Relaxed structures: Pmc21 ScAlN2(010) [wurtzite (10-10)] on P-4m2 InGaAs2(100) [zincblende (110)]

3 cells of ScAlN2(010) on 2 of InGaAs2(100), with [10-1] along [001]; the film is strained by +2.1% and −2.5% in the plane and +0.3% along its normal. The learned potential PET-MAD placed the film on the substrate, for up to three pairs of terminations. DFT then relaxed up to 6 Å on each side of the interface, with the rest of the substrate held and the rest of the film rigid, and the same atoms of each slab alone.

The interface (24 Al, 24 As, 12 Ga, 12 In, 48 N and 24 Sc atoms), relaxed in r2SCAN+rVV10:
144
Lattice="0 5.929 0 -8.2574 0 0 0 0 60.48" pbc="T T F"
As -4.133 1.472 6.899
As -0.004 1.472 6.899
Ga -6.197 2.571 7.667
Ga -2.068 2.571 7.667
In -8.256 0.029 9.133
In -4.128 0.029 9.133
As -6.194 4.346 9.328
As -2.065 4.346 9.328
As -8.255 1.565 11.304
As -4.127 1.565 11.304
Ga -6.191 2.944 11.37
Ga -2.063 2.944 11.37
In -4.129 0 13.405
In 0 0 13.405
As -6.193 4.327 13.405
As -2.064 4.327 13.405
As -4.129 1.602 15.469
As 0 1.602 15.469
Ga -6.193 2.965 15.469
Ga -2.064 2.965 15.469
In -4.129 0 17.534
In 0 0 17.534
As -6.193 4.327 17.534
As -2.064 4.327 17.534
As -4.129 1.602 19.598
As 0 1.602 19.598
Ga -6.193 2.965 19.598
Ga -2.064 2.965 19.598
In -4.129 0 21.662
In 0 0 21.662
As -6.193 4.327 21.662
As -2.064 4.327 21.662
As -4.129 1.602 23.727
As 0 1.602 23.727
Ga -6.193 2.965 23.727
Ga -2.064 2.965 23.727
As -6.125 4.458 25.662
As -2.162 4.297 25.774
In -0.076 5.832 25.761
In -4.074 0.17 25.951
Ga -6.194 2.956 27.54
As -0.003 1.666 27.691
Ga -2.084 3.03 27.9
As -4.199 1.601 28.22
As -1.81 4.85 29.562
As -6.708 4.042 29.654
In -7.774 0.521 29.941
In -4.343 4.939 29.967
N -7.231 0.875 32.037
Sc -6.026 2.665 32.009
Sc -0.664 4.243 32.004
Sc -3.095 0.742 32.121
N -4.44 4.863 32.182
N -1.806 2.578 32.304
Al -6.087 5.474 32.976
Al -0.539 1.381 33.065
N -4.45 1.956 33.098
Al -3.34 3.496 33.056
N -7.162 3.895 33.11
N -1.598 5.733 33.13
N -0.247 1.872 34.83
N -5.799 5.881 34.778
Al -4.719 1.496 34.898
Al -7.452 3.439 34.907
N -3.053 3.871 34.859
Al -1.947 5.39 34.937
N -3.132 0.762 35.815
N -5.879 2.757 35.837
N -0.371 4.693 35.842
Sc -7.391 0.557 35.899
Sc -1.885 2.538 35.881
Sc -4.664 4.552 35.884
Sc -3.269 0.574 37.967
N -7.261 0.76 38.019
Sc -6.021 2.55 37.967
N -1.756 2.736 38.019
Sc -0.516 4.526 37.967
N -4.508 4.713 38.019
Al -0.577 1.465 38.94
Al -3.329 3.441 38.94
Al -6.082 5.418 38.94
N -4.409 1.896 39.05
N -7.161 3.873 39.05
N -1.656 5.849 39.05
N -0.279 1.897 40.728
N -3.032 3.873 40.728
N -5.784 5.849 40.728
Al -4.704 1.466 40.84
Al -7.457 3.442 40.84
Al -1.952 5.418 40.84
Sc -7.396 0.574 41.812
N -3.132 0.76 41.762
Sc -1.892 2.55 41.812
N -5.884 2.736 41.762
Sc -4.644 4.527 41.812
N -0.379 4.712 41.762
Sc -3.269 0.574 43.903
Sc -6.021 2.55 43.903
Sc -0.516 4.526 43.903
N -7.261 0.76 43.954
N -1.756 2.736 43.954
N -4.508 4.713 43.954
Al -0.577 1.465 44.876
Al -3.329 3.441 44.876
Al -6.082 5.418 44.876
N -4.409 1.896 44.985
N -7.161 3.873 44.985
N -1.656 5.849 44.985
N -0.279 1.897 46.664
N -3.032 3.873 46.664
N -5.784 5.849 46.664
Al -4.704 1.466 46.775
Al -7.457 3.442 46.775
Al -1.952 5.418 46.775
Sc -7.396 0.574 47.748
N -3.132 0.76 47.697
Sc -1.892 2.55 47.748
N -5.884 2.736 47.697
Sc -4.644 4.527 47.748
N -0.379 4.712 47.697
Sc -3.267 0.579 49.832
Sc -6.02 2.556 49.832
Sc -0.515 4.532 49.832
N -7.263 0.758 49.88
N -1.758 2.734 49.88
N -4.511 4.71 49.88
Al -0.58 1.468 50.78
Al -3.333 3.445 50.78
Al -6.085 5.421 50.78
N -4.41 1.9 50.891
N -7.162 3.876 50.891
N -1.657 5.853 50.891
N -0.275 1.902 52.583
N -3.028 3.878 52.583
N -5.78 5.855 52.583
Al -4.68 1.508 52.721
Al -7.433 3.484 52.721
Al -1.928 5.46 52.721
Sc -7.415 0.548 53.583
N -3.09 0.818 53.558
Sc -1.91 2.524 53.583
N -5.842 2.794 53.558
Sc -4.662 4.5 53.583
N -0.338 4.77 53.558

The strained slab of Pmc21 ScAlN2(010) [wurtzite (10-10)] alone (24 Al, 48 N and 24 Sc atoms), relaxed in r2SCAN+rVV10:
96
Lattice="0 5.929 0 -8.2574 0 0 0 0 34.56" pbc="T T F"
Sc -3.297 0.538 6.542
Sc -6.05 2.515 6.542
Sc -0.545 4.491 6.542
N -7.226 0.816 6.581
N -1.72 2.792 6.581
N -4.473 4.769 6.581
Al -0.565 1.496 7.413
Al -3.317 3.472 7.413
Al -6.069 5.448 7.413
N -4.417 1.893 7.548
N -7.169 3.869 7.548
N -1.664 5.846 7.548
N -0.291 1.891 9.24
N -3.044 3.867 9.24
N -5.796 5.844 9.24
Al -4.72 1.456 9.355
Al -7.473 3.433 9.355
Al -1.968 5.409 9.355
Sc -7.41 0.567 10.302
N -3.14 0.754 10.255
Sc -1.905 2.543 10.302
N -5.893 2.73 10.255
Sc -4.657 4.52 10.302
N -0.388 4.706 10.255
Sc -3.279 0.566 12.389
N -7.271 0.752 12.44
Sc -6.031 2.542 12.389
N -1.766 2.728 12.44
Sc -0.526 4.518 12.389
N -4.518 4.705 12.44
Al -0.587 1.457 13.362
Al -3.34 3.433 13.362
Al -6.092 5.41 13.362
N -4.419 1.888 13.472
N -7.171 3.865 13.472
N -1.667 5.841 13.472
N -0.29 1.889 15.15
N -3.042 3.865 15.15
N -5.795 5.841 15.15
Al -4.715 1.458 15.261
Al -7.467 3.434 15.261
Al -1.962 5.41 15.261
Sc -7.407 0.566 16.234
N -3.142 0.752 16.183
Sc -1.902 2.542 16.234
N -5.895 2.728 16.183
Sc -4.654 4.519 16.234
N -0.39 4.704 16.183
Sc -3.279 0.566 18.325
Sc -6.031 2.542 18.325
Sc -0.526 4.518 18.325
N -7.271 0.752 18.376
N -1.766 2.728 18.376
N -4.518 4.705 18.376
Al -0.587 1.457 19.297
Al -3.34 3.433 19.297
Al -6.092 5.41 19.297
N -4.419 1.888 19.407
N -7.171 3.865 19.407
N -1.667 5.841 19.407
N -0.29 1.889 21.086
N -3.042 3.865 21.086
N -5.795 5.841 21.086
Al -4.715 1.458 21.197
Al -7.467 3.434 21.197
Al -1.962 5.41 21.197
N -3.142 0.752 22.119
N -5.895 2.728 22.119
N -0.39 4.704 22.119
Sc -7.407 0.566 22.17
Sc -1.902 2.542 22.17
Sc -4.654 4.519 22.17
Sc -3.278 0.571 24.254
N -7.274 0.75 24.302
Sc -6.03 2.548 24.254
N -1.769 2.726 24.302
Sc -0.525 4.524 24.254
N -4.521 4.702 24.302
Al -0.591 1.46 25.201
Al -3.343 3.437 25.201
Al -6.096 5.413 25.201
N -4.42 1.892 25.313
N -7.173 3.869 25.313
N -1.668 5.845 25.313
N -0.285 1.894 27.005
N -3.038 3.87 27.005
N -5.79 5.847 27.005
Al -4.691 1.5 27.143
Al -7.443 3.476 27.143
Al -1.938 5.452 27.143
Sc -7.425 0.54 28.005
N -3.1 0.809 27.98
Sc -1.92 2.516 28.005
N -5.853 2.786 27.98
Sc -4.673 4.492 28.005
N -0.348 4.762 27.98

The interface (24 Al, 24 As, 12 Ga, 12 In, 48 N and 24 Sc atoms), relaxed in r2SCAN+rVV10:
144
Lattice="0 5.929 0 -8.2574 0 0 0 0 60.48" pbc="T T F"
As -6.199 4.101 7.014
As -2.07 4.101 7.014
In -4.135 5.509 7.652
In -0.006 5.509 7.652
Ga -6.192 2.978 9.214
Ga -2.063 2.978 9.214
As -4.128 1.605 9.261
As 0 1.605 9.261
As -6.192 4.307 11.33
As -2.064 4.307 11.33
In -8.256 5.923 11.353
In -4.128 5.923 11.353
As -4.129 1.602 13.402
As 0 1.602 13.402
Ga -6.193 2.965 13.402
Ga -2.064 2.965 13.402
In -4.129 0 15.466
In 0 0 15.466
As -6.193 4.327 15.466
As -2.064 4.327 15.466
As -4.129 1.602 17.531
As 0 1.602 17.531
Ga -6.193 2.965 17.531
Ga -2.064 2.965 17.531
In -4.129 0 19.595
In 0 0 19.595
As -6.193 4.327 19.595
As -2.064 4.327 19.595
As -4.129 1.602 21.659
As 0 1.602 21.659
Ga -6.193 2.965 21.659
Ga -2.064 2.965 21.659
In -4.129 0 23.724
In 0 0 23.724
As -6.193 4.327 23.724
As -2.064 4.327 23.724
As -4.12 1.744 25.658
As -0.045 1.51 25.833
Ga -6.284 2.903 25.796
Ga -2 3.045 25.876
In -4.105 5.79 27.375
As -6.203 4.306 27.869
In -0.097 5.889 27.993
As -2.162 4.232 28.073
As -8.195 2.163 29.531
As -4.498 1.02 29.668
Ga -5.445 3.241 29.986
Ga -2.198 1.563 30.215
Sc -6.784 1.148 31.853
N -5.106 3.64 31.873
Sc -3.9 5.451 31.933
Sc -0.926 3.514 31.951
N -2.323 1.646 32.125
N -7.925 5.389 32.151
Al -3.97 2.312 32.879
Al -6.671 4.19 32.93
Al -1.19 0.303 32.971
N -5.061 0.751 33.012
N -7.719 2.607 33.023
N -2.309 4.7 32.98
N -3.673 2.723 34.671
N -6.374 4.649 34.706
Al -5.329 0.291 34.805
N -0.911 0.711 34.758
Al -8.07 2.24 34.822
Al -2.582 4.259 34.784
N -6.498 1.543 35.738
N -1.001 3.532 35.709
N -3.747 5.527 35.724
Sc -2.531 1.393 35.776
Sc -5.263 3.336 35.788
Sc -8.008 5.306 35.778
Sc -6.645 1.372 37.859
N -2.379 1.558 37.91
Sc -1.14 3.348 37.859
N -5.132 3.535 37.91
Sc -3.892 5.325 37.859
N -7.884 5.511 37.91
Al -1.201 0.287 38.832
Al -3.953 2.264 38.832
Al -6.706 4.24 38.832
N -5.032 0.719 38.942
N -7.785 2.695 38.942
N -2.28 4.671 38.942
N -0.903 0.719 40.62
N -3.656 2.695 40.62
N -6.408 4.672 40.62
Al -5.328 0.288 40.731
Al -8.081 2.264 40.731
Al -2.576 4.24 40.731
Sc -2.515 1.372 41.704
N -6.508 1.558 41.653
Sc -5.268 3.349 41.704
N -1.003 3.534 41.653
Sc -8.02 5.325 41.704
N -3.756 5.511 41.653
Sc -6.645 1.372 43.794
N -2.379 1.558 43.846
Sc -1.14 3.348 43.794
N -5.132 3.535 43.846
Sc -3.892 5.325 43.794
N -7.884 5.511 43.846
Al -1.201 0.287 44.767
Al -3.953 2.264 44.767
Al -6.706 4.24 44.767
N -5.032 0.719 44.877
N -7.785 2.695 44.877
N -2.28 4.671 44.877
N -0.903 0.719 46.556
N -3.656 2.695 46.556
N -6.408 4.672 46.556
Al -5.328 0.288 46.667
Al -8.081 2.264 46.667
Al -2.576 4.24 46.667
Sc -2.515 1.372 47.639
N -6.508 1.558 47.589
Sc -5.268 3.349 47.639
N -1.003 3.534 47.589
Sc -8.02 5.325 47.639
N -3.756 5.511 47.589
Sc -6.644 1.378 49.723
Sc -1.139 3.354 49.723
Sc -3.891 5.33 49.723
N -2.382 1.556 49.772
N -5.135 3.532 49.772
N -7.887 5.509 49.772
Al -1.204 0.291 50.671
Al -3.957 2.267 50.671
Al -6.709 4.243 50.671
N -5.034 0.722 50.783
N -7.786 2.699 50.783
N -2.281 4.675 50.783
N -0.899 0.724 52.475
N -3.651 2.7 52.475
N -6.404 4.677 52.475
Al -5.304 0.33 52.613
Al -8.056 2.306 52.613
Al -2.552 4.283 52.613
N -6.466 1.616 53.45
N -0.961 3.592 53.45
N -3.714 5.569 53.45
Sc -2.534 1.346 53.475
Sc -5.286 3.322 53.475
Sc -8.039 5.299 53.475
